Relaxed point defects in AlVCrO7 (P-1)

Each is one defect in a periodic cell, named by the atoms that it adds and removes. Nearby atoms may have rearranged, and its site needn't be the most stable one. Unless it was free, the lattice is the bulk crystal's, which may come from another functional.

One interstitial Cu atom (Al6Cr6CuO42V6, net moment 1 μB), relaxed in r2SCAN with the lattice free:
61
Lattice="-6.648 6.3205 0.065 -5.3467 0.7619 -7.5275 -17.3952 5.6024 7.5487" pbc="T T T"
O -8.061 2.54 -5.792
V -13.409 5.369 -5.018
O -13.176 6.944 -4.589
Al -6.708 2.472 -4.494
O -9.444 4.84 -4.358
O -12.087 4.414 -4.336
O -10.673 2.743 -3.172
O -5.359 2.704 -3.19
O -7.989 2.255 -3.147
O -19.928 8.636 -3.08
Al -16.12 4.65 -2.959
Al -10.719 4.669 -3.048
O -10.956 6.515 -2.891
O -16.299 6.474 -2.772
V -4.079 1.747 -2.482
V -16.051 8.067 -2.399
O -14.687 4.517 -1.73
O -9.361 4.726 -1.716
O -12.011 4.495 -1.646
O -6.702 4.588 -1.623
O -23.984 10.565 -1.487
O -18.589 6.629 -0.973
O -13.345 6.628 -0.951
O -1.289 0.489 -0.897
Cr -13.359 5.058 -0.917
Cr -8.023 5.18 -0.883
Cr -25.435 11.387 -0.889
O -3.976 1.795 -0.695
O -21.331 8.188 -0.65
O -15.952 8.295 -0.634
O -13.414 4.488 0.704
O -8.13 4.55 0.71
O -25.457 10.808 0.794
Cr -4.067 1.271 0.946
O -16.068 6.127 0.994
Cr -21.408 7.637 0.984
Cr -16.039 7.691 0.978
O -10.792 6.027 1.086
O -28.088 12.391 1.096
O -5.391 1.906 1.656
O -22.777 8.222 1.66
O -17.387 8.267 1.701
O -20.094 8.178 1.822
O -14.714 8.202 1.819
V -13.381 4.621 2.487
V -25.411 10.971 2.519
O -18.515 6.233 2.9
O -13.179 6.204 2.922
Al -18.698 8.048 3.054
Al -13.329 8.052 3.095
O -9.476 4.096 3.199
O -24.109 9.974 3.228
O -21.465 10.415 3.166
O -18.753 9.961 3.292
O -17.337 8.256 4.404
O -19.968 7.822 4.468
Al -22.75 10.233 4.519
O -16.216 5.762 4.617
V -15.988 7.318 5.089
O -21.413 10.037 5.788
Cu -18.738 7.881 6.208
